Relaxed structures: F-43m AlSb(110) on F-43m GaP(110)

3 cells of AlSb(110) on 4 of GaP(110), with [1-1-2] along [1-10]; the film is strained by +1.8% and +1.8% in the plane and −1.0% along its normal. The learned potential PET-MAD placed the film on the substrate, for up to three pairs of terminations. DFT then relaxed up to 6 Å on each side of the interface, with the rest of the substrate held and the rest of the film rigid, and the same atoms of each slab alone.

The strained slab of F-43m AlSb(110) alone (33 Al and 33 Sb atoms), relaxed in r2SCAN+rVV10:
66
Lattice="7.6854 0 0 0 10.8689 0 0 0 35.84" pbc="T T F"
Sb 1.346 3.482 6.933
Sb 3.907 7.106 6.933
Sb 6.469 10.73 6.934
Al 6.729 2.393 7.704
Al 1.607 6.015 7.705
Al 4.169 9.638 7.705
Al 2.49 2.686 9.217
Al 5.052 6.311 9.217
Al 7.614 9.934 9.216
Sb 5.031 3.609 9.321
Sb 7.595 7.23 9.322
Sb 2.469 10.852 9.321
Sb 1.233 3.58 11.438
Sb 3.794 7.204 11.438
Sb 6.357 10.827 11.437
Al 6.372 2.663 11.46
Al 1.248 6.284 11.461
Al 3.81 9.909 11.46
Al 2.518 2.67 13.602
Sb 5.059 3.589 13.603
Al 5.08 6.293 13.602
Sb 7.621 7.212 13.603
Al 7.642 9.916 13.602
Sb 2.497 10.835 13.603
Al 6.361 2.67 15.76
Sb 1.216 3.589 15.76
Al 1.237 6.293 15.76
Sb 3.778 7.212 15.76
Al 3.799 9.916 15.76
Sb 6.34 10.835 15.76
Al 2.518 2.67 17.917
Sb 5.059 3.589 17.917
Al 5.08 6.293 17.917
Sb 7.621 7.212 17.917
Al 7.642 9.916 17.917
Sb 2.497 10.835 17.917
Al 6.361 2.67 20.074
Sb 1.216 3.589 20.074
Al 1.237 6.293 20.074
Sb 3.778 7.212 20.074
Al 3.799 9.916 20.074
Sb 6.34 10.835 20.074
Al 2.518 2.67 22.231
Sb 5.059 3.589 22.232
Al 5.08 6.293 22.231
Sb 7.621 7.212 22.232
Al 7.642 9.916 22.231
Sb 2.497 10.835 22.232
Al 6.37 2.664 24.377
Sb 1.234 3.58 24.401
Al 1.246 6.287 24.377
Sb 3.796 7.203 24.401
Al 3.808 9.91 24.377
Sb 6.358 10.826 24.401
Sb 5.028 3.608 26.518
Sb 7.59 7.231 26.518
Sb 2.466 10.854 26.518
Al 2.489 2.687 26.624
Al 5.051 6.31 26.624
Al 7.613 9.933 26.624
Al 6.729 2.395 28.134
Al 1.605 6.018 28.134
Al 4.167 9.641 28.134
Sb 1.343 3.488 28.907
Sb 3.905 7.111 28.907
Sb 6.466 10.734 28.907
